Relaxed crystal structures

Y2CuTe (Cmcm), relaxed in r2SCAN+rVV10:
{"group": "Cmcm", "cell": {"a": 4.076, "b": 22.722, "c": 4.369}, "sites": [["Y", "4c", 0, 0.058, 0.25], ["Y", "4c", 0, 0.3382, 0.25], ["Cu", "4c", 0, 0.4668, 0.25], ["Te", "4c", 0, 0.195, 0.25]]}

Ag2InTe3 (Cc), relaxed in r2SCAN+rVV10:
{"group": "Cc", "cell": {"a": 7.849, "b": 13.534, "c": 7.75, "beta": 109.37}, "sites": [["Ag", "4a", 0, 0.0819, 0], ["Ag", "4a", 0.0111, 0.2523, 0.5029], ["In", "4a", 0.0165, 0.413, 0.0135], ["Te", "4a", 0.3754, 0.0845, 0.1262], ["Te", "4a", 0.3796, 0.255, 0.6301], ["Te", "4a", 0.3919, 0.4143, 0.1284]]}

CuGeAsTe (Pmn21), relaxed in r2SCAN+rVV10:
{"group": "Pmn2_1", "cell": {"a": 4.097, "b": 8.185, "c": 5.732}, "sites": [["Ge", "2a", 0, 0.111, 0], ["As", "2a", 0, 0.8646, 0.7526], ["Cu", "2a", 0, 0.6375, 0.9981], ["Te", "2a", 0, 0.378, 0.7522]]}
